Relaxed point defects in TaNbC2 (R-3m)

Each is one defect in a periodic cell, named by the atoms that it adds and removes. Nearby atoms may have rearranged, and its site needn't be the most stable one. Unless it was free, the lattice is the bulk crystal's, which may come from another functional.

Au in place of one Nb atom (AuC30Nb14Ta15), relaxed in r2SCAN:
60
Lattice="-4.743 -8.215 0 4.743 -6.3895 -5.167 7.9049 0.9128 5.167" pbc="T T T"
Ta 3.173 -9.126 -5.143
C 1.579 -13.691 -3.896
C 3.168 -10.955 -3.892
C 4.749 -8.218 -3.888
Nb 3.179 -12.785 -2.579
Nb 1.577 -10.046 -2.595
Nb 4.752 -10.036 -2.561
Nb 0.022 -7.32 -2.59
Nb 3.164 -7.291 -2.585
Nb 6.338 -7.308 -2.59
Nb 1.589 -4.565 -2.577
Nb 4.728 -4.555 -2.575
C 1.582 -11.866 -1.274
C 4.74 -11.864 -1.255
C -0.027 -9.111 -1.298
C 3.158 -9.124 -1.271
C 6.33 -9.127 -1.263
C 1.58 -6.388 -1.27
C 4.746 -6.389 -1.266
C 7.907 -6.387 -1.266
C 0.006 -3.655 -1.255
C 3.161 -3.649 -1.269
C -3.185 -9.202 -1.212
C -1.499 -6.337 -1.189
Ta 7.961 -8.241 -0.055
Ta 3.155 -10.95 -0.013
Ta -1.6 -8.215 -0.008
Ta 1.532 -8.237 -0.031
Ta 4.734 -8.202 0.013
Ta -3.163 -5.494 -0.005
Ta 0.053 -5.456 0.044
Ta 3.172 -5.493 0.015
Ta 6.319 -5.471 -0.011
Ta 9.487 -5.473 0
Ta 1.594 -2.794 0.034
Ta 4.729 -2.677 -0.039
Ta 6.274 -10.929 0.051
C 6.391 -7.35 1.196
C 3.097 -7.341 1.232
C 4.743 -4.475 1.201
C 4.722 -10.022 1.284
C 7.903 -10.041 1.265
C 0.002 -7.304 1.271
C 9.491 -7.3 1.262
C 1.603 -4.579 1.3
C 7.891 -4.566 1.275
C 11.065 -4.562 1.271
C 3.165 -1.824 1.273
C 6.319 -1.821 1.258
Nb 3.168 -9.128 2.585
Nb 6.32 -9.113 2.585
Nb 1.588 -6.377 2.601
Au 4.916 -6.307 2.56
Nb 3.165 -3.67 2.572
Nb 6.328 -3.612 2.592
Nb 4.744 -0.906 2.58
C 4.763 -2.758 3.889
C 6.333 0 3.899
C 3.104 -5.455 3.953
Ta 3.163 -7.301 5.166

Au in place of one C atom (AuC29Nb15Ta15), relaxed in r2SCAN:
60
Lattice="-4.743 -8.215 0 4.743 -6.3895 -5.167 7.9049 0.9128 5.167" pbc="T T T"
Ta 4.763 -6.393 -5.115
C 1.592 -13.681 -3.902
C 3.161 -10.951 -3.906
C 4.737 -8.215 -3.901
Nb 0.018 -12.55 -2.74
Nb 2.962 -7.418 -2.728
Nb 6.523 -7.406 -2.744
Nb 3.135 -12.788 -2.589
Nb -1.568 -10.028 -2.557
Nb 1.593 -10.046 -2.582
Nb 4.751 -10.003 -2.595
Nb -0.004 -7.304 -2.56
Nb 1.607 -4.578 -2.59
C 1.592 -11.865 -1.266
C 4.743 -11.865 -1.276
C -3.161 -9.116 -1.268
C 0.014 -9.123 -1.257
C 3.162 -9.128 -1.26
C 6.319 -9.125 -1.269
C -1.58 -6.389 -1.266
Au 4.743 -6.387 -1.308
C 7.913 -6.38 -1.281
C 0.002 -3.651 -1.257
C 3.171 -3.652 -1.259
C 1.578 -6.39 -1.247
Ta 6.33 -10.971 -0.032
Ta 3.156 -10.947 0.002
Ta -1.575 -8.199 -0.017
Ta 1.611 -8.204 0.013
Ta 7.887 -8.199 0.006
Ta -0.016 -5.486 0.026
Ta 9.507 -5.47 -0.028
Ta 4.748 -2.762 0.016
Ta 1.57 -2.73 -0.016
Ta 4.742 -8.42 0.176
Ta 2.982 -5.373 0.177
Ta 6.519 -5.37 0.156
C 7.909 -9.975 1.214
C 9.432 -7.331 1.215
C 3.23 -1.851 1.214
C 4.748 -10.11 1.323
C 0.003 -7.3 1.272
C 3.162 -7.305 1.279
C 6.318 -7.294 1.281
C 4.756 -4.565 1.279
C 11.079 -4.564 1.264
C 1.511 -4.527 1.323
C 7.975 -4.528 1.321
C 6.333 -1.821 1.279
Nb 4.726 -6.384 2.546
Nb 3.159 -9.113 2.609
Nb 1.59 -6.406 2.6
Nb 3.177 -3.64 2.597
Nb 6.337 -3.65 2.596
Nb 4.756 -0.9 2.561
C 3.172 -5.483 3.898
C 4.75 -2.735 3.885
C 6.333 0.001 3.897
Ta 4.749 -4.569 5.142
Ta 6.32 -1.826 5.155

V in place of one Ta atom (C30Nb15Ta14V, net moment 1 μB), relaxed in r2SCAN:
60
Lattice="-4.743 -8.215 0 4.743 -6.3895 -5.167 7.9049 0.9128 5.167" pbc="T T T"
C 1.568 -13.698 -3.908
C 3.159 -10.953 -3.902
C 4.74 -8.198 -3.908
Nb 3.178 -12.77 -2.566
Nb 4.747 -10.056 -2.573
Nb -1.559 -10.049 -2.598
Nb 1.59 -10.039 -2.577
Nb 0 -7.302 -2.584
Nb 3.172 -7.296 -2.607
Nb 6.3 -7.293 -2.61
Nb 4.745 -4.583 -2.608
C 1.579 -11.871 -1.272
C 4.746 -11.869 -1.269
C -3.176 -9.121 -1.262
C -0.005 -9.125 -1.268
C 3.165 -9.124 -1.271
C 6.326 -9.127 -1.268
C -1.585 -6.39 -1.264
C 1.585 -6.388 -1.27
C 4.743 -6.389 -1.272
C 7.907 -6.391 -1.27
C 3.159 -3.652 -1.272
C 0.002 -3.648 -1.267
Ta 3.159 -10.953 0.011
Ta 6.332 -10.987 -0.009
Ta 9.464 -10.972 0.005
Ta -1.614 -8.221 -0.001
Ta 1.575 -8.216 -0.004
Ta 4.744 -8.22 -0.003
Ta 7.908 -8.213 -0.004
Ta -0.003 -5.479 0.004
Ta 3.161 -5.472 0.003
Ta 6.33 -5.475 0.004
Ta 9.518 -5.471 0.001
Ta -1.559 -2.72 -0.005
Ta 1.573 -2.705 0.009
Ta 4.746 -2.739 -0.011
V 0 0 0
C 4.746 -10.04 1.272
C 7.903 -10.044 1.267
C -0.002 -7.3 1.27
C 3.162 -7.303 1.272
C 6.32 -7.303 1.27
C 9.49 -7.302 1.264
C 1.579 -4.564 1.268
C 4.739 -4.567 1.271
C 7.91 -4.567 1.268
C 11.081 -4.571 1.262
C 3.159 -1.823 1.269
C 6.326 -1.821 1.272
Nb 3.16 -9.108 2.608
Nb 1.604 -6.399 2.61
Nb 4.733 -6.396 2.607
Nb 6.314 -3.652 2.577
Nb 3.158 -3.635 2.573
Nb 9.464 -3.643 2.598
Nb 4.727 -0.922 2.566
C 3.165 -5.493 3.908
C 4.746 -2.739 3.902
C 6.337 0.007 3.908

V in place of one Nb atom (C30Nb14Ta15V, net moment 1.1 μB), relaxed in r2SCAN:
60
Lattice="-4.743 -8.215 0 4.743 -6.3895 -5.167 7.9049 0.9128 5.167" pbc="T T T"
C 1.584 -13.689 -3.901
C 3.163 -10.954 -3.902
C 4.749 -8.21 -3.902
Nb 3.166 -12.778 -2.579
Nb 1.589 -10.041 -2.589
Nb 4.742 -10.036 -2.575
Nb 3.166 -7.299 -2.585
Nb 6.328 -7.3 -2.585
Nb 1.586 -4.565 -2.579
Nb 4.747 -4.561 -2.578
C 1.584 -11.867 -1.262
C 4.751 -11.865 -1.267
C 0.004 -9.125 -1.265
C 3.169 -9.122 -1.262
C 6.331 -9.125 -1.265
C 1.584 -6.387 -1.264
C 4.748 -6.388 -1.264
C 7.905 -6.388 -1.263
C 0.003 -3.649 -1.27
C 3.166 -3.649 -1.266
Ta 3.161 -10.952 -0.002
Ta 6.316 -10.945 0.013
Ta -1.593 -8.205 -0.018
Ta 1.577 -8.216 -0.009
Ta 4.747 -8.199 0.02
Ta 7.922 -8.218 -0.01
Ta 0.013 -5.471 0.011
Ta 3.183 -5.482 0.021
Ta 6.321 -5.48 0.021
Ta 9.49 -5.474 0.001
Ta -1.571 -2.735 0.005
Ta 1.589 -2.745 0.008
Ta 4.743 -2.726 -0.005
C 4.749 -10.036 1.272
C 7.907 -10.039 1.268
C 0.005 -7.3 1.268
C 3.187 -7.288 1.291
C 6.307 -7.289 1.289
C 9.486 -7.299 1.27
C 1.585 -4.563 1.268
C 4.747 -4.587 1.29
C 7.906 -4.563 1.275
C 11.075 -4.561 1.266
C 3.166 -1.823 1.269
C 6.329 -1.823 1.273
Nb 3.183 -9.112 2.581
Nb 6.324 -9.103 2.591
Nb 1.604 -6.381 2.585
V 4.747 -6.387 2.586
Nb 7.89 -6.394 2.585
Nb 3.17 -3.672 2.579
Nb 6.311 -3.662 2.589
Nb 4.745 -0.907 2.582
C 4.747 -8.188 3.88
C 3.187 -5.485 3.881
C 6.308 -5.486 3.879
C 4.745 -2.738 3.899
C 6.331 0.003 3.895
Ta 3.174 -7.294 5.149
Ta 4.748 -4.576 5.15

V in place of one C atom (C29Nb15Ta15V), relaxed in r2SCAN:
60
Lattice="-4.743 -8.215 0 4.743 -6.3895 -5.167 7.9049 0.9128 5.167" pbc="T T T"
Ta 1.592 -11.86 -5.15
Ta 3.163 -9.136 -5.137
C 3.159 -10.952 -3.88
C 1.521 -13.73 -3.779
C 4.744 -8.144 -3.777
C 3.225 -5.512 -3.768
Nb 3.178 -12.76 -2.577
Nb 1.593 -10.042 -2.57
Nb 4.726 -10.048 -2.574
Nb 1.588 -4.561 -2.566
Nb -0.012 -12.366 -2.536
Nb 2.794 -7.49 -2.529
Nb 6.684 -7.524 -2.544
V 4.751 -6.386 -2.418
C 6.349 -9.181 -1.254
C 7.956 -6.385 -1.256
C 4.756 -11.875 -1.245
C 1.609 -11.836 -1.232
C 3.142 -9.16 -1.225
C -3.164 -9.113 -1.238
C -0.017 -9.111 -1.242
C -1.605 -6.395 -1.233
C 1.513 -6.386 -1.233
C -0.005 -3.644 -1.244
C 3.132 -3.601 -1.241
Ta 3.164 -10.954 -0.001
Ta 6.315 -10.941 -0.004
Ta -1.592 -8.211 0.014
Ta 1.575 -8.215 0.048
Ta 4.734 -8.238 0.018
Ta 7.916 -8.221 0.035
Ta 0.008 -5.474 0.023
Ta 3.147 -5.471 0.023
Ta 6.34 -5.463 0.004
Ta 9.466 -5.48 0.005
Ta 1.594 -2.757 0.006
Ta 4.749 -2.731 0.038
C 7.883 -9.952 1.212
C 6.292 -7.289 1.246
C 9.4 -7.329 1.212
C 3.258 -1.871 1.224
C 4.741 -10.033 1.272
C -0.005 -7.303 1.293
C 3.164 -7.3 1.267
C 1.59 -4.573 1.271
C 4.761 -4.585 1.256
C 7.903 -4.569 1.275
C 6.349 -1.835 1.292
Nb 3.183 -9.117 2.612
Nb 6.27 -9.049 2.599
Nb 1.583 -6.389 2.603
Nb 4.722 -6.388 2.566
Nb 7.807 -6.391 2.591
Nb 3.207 -3.743 2.592
Nb 6.33 -3.67 2.594
Nb 4.838 -0.896 2.616
C 3.174 -5.488 3.927
C 4.768 -2.753 3.902
C 6.337 -0.001 3.927
Ta 3.157 -7.306 5.14
